Relaxed surfaces of Cd2Mg5NiO8 (P4/mmm)

Miller indices refer to the conventional cell with roughly a = 4.3 Å, c = 8.9 Å. A slab's termination, or an adsorbate's site, needn't be the most stable one. Unless it was free, the lattice is the bulk crystal's, which may come from another functional.

A (001) slab (8 Cd, 20 Mg, 4 Ni and 32 O atoms), relaxed in r2SCAN+U with the first 28 atoms held:
64
Lattice="6.1925 0 0 0 6.1925 0 0 0 29.5674" pbc="T T F"
Mg 0 0 11.564
Ni 3.096 0 11.564
O 1.548 1.548 11.564
O 4.644 1.548 11.564
Ni 0 3.096 11.564
Mg 3.096 3.096 11.564
O 1.548 4.644 11.564
O 4.644 4.644 11.564
O 0 0 13.599
O 3.096 0 13.608
Mg 1.548 1.548 13.629
Mg 4.644 1.548 13.629
O 0 3.096 13.608
O 3.096 3.096 13.599
Mg 1.548 4.644 13.629
Mg 4.644 4.644 13.629
Cd 0 0 15.939
Cd 3.096 0 15.939
O 1.548 1.548 15.939
O 4.644 1.548 15.939
Cd 0 3.096 15.939
Cd 3.096 3.096 15.939
O 1.548 4.644 15.939
O 4.644 4.644 15.939
Mg 1.548 1.548 18.249
Mg 4.644 1.548 18.249
Mg 1.548 4.644 18.249
Mg 4.644 4.644 18.249
Cd 0 0 7.186
Cd 3.096 0 7.165
Cd 0 3.096 7.165
Cd 3.096 3.096 7.186
O 1.548 1.548 7.313
O 4.644 1.548 7.313
O 1.548 4.644 7.313
O 4.644 4.644 7.313
O 0 0 9.527
O 3.096 0 9.518
Mg 1.548 1.548 9.511
Mg 4.644 1.548 9.511
O 0 3.096 9.518
O 3.096 3.096 9.527
Mg 1.548 4.644 9.511
Mg 4.644 4.644 9.511
O 0 0 18.28
O 3.096 0 18.278
O 0 3.096 18.278
O 3.096 3.096 18.28
Mg 0 0 20.319
Ni 3.096 0 20.329
O 1.548 1.548 20.301
O 4.644 1.548 20.301
Ni 0 3.096 20.329
Mg 3.096 3.096 20.319
O 1.548 4.644 20.301
O 4.644 4.644 20.301
Mg 1.548 1.548 22.321
Mg 4.644 1.548 22.321
Mg 1.548 4.644 22.321
Mg 4.644 4.644 22.321
O 0 0 22.38
O 3.096 0 22.396
O 0 3.096 22.396
O 3.096 3.096 22.38
